Relaxed structures: CuBi with Zn on 6 of 12 Cu sites

The cell and atoms relaxed within their starting symmetry. The learned potential PET-MAD chose the sites of any additives.

The crystal (Bi4Cu2Zn2), relaxed in r2SCAN:
{"group": "Pmma", "cell": {"a": 5.452, "b": 4.161, "c": 8.197}, "sites": [["Bi", "2e", 0.25, 0, 0.3192], ["Bi", "2f", 0.25, 0.5, 0.7514], ["Cu", "2f", 0.25, 0.5, 0.085], ["Zn", "2a", 0, 0, 0]]}
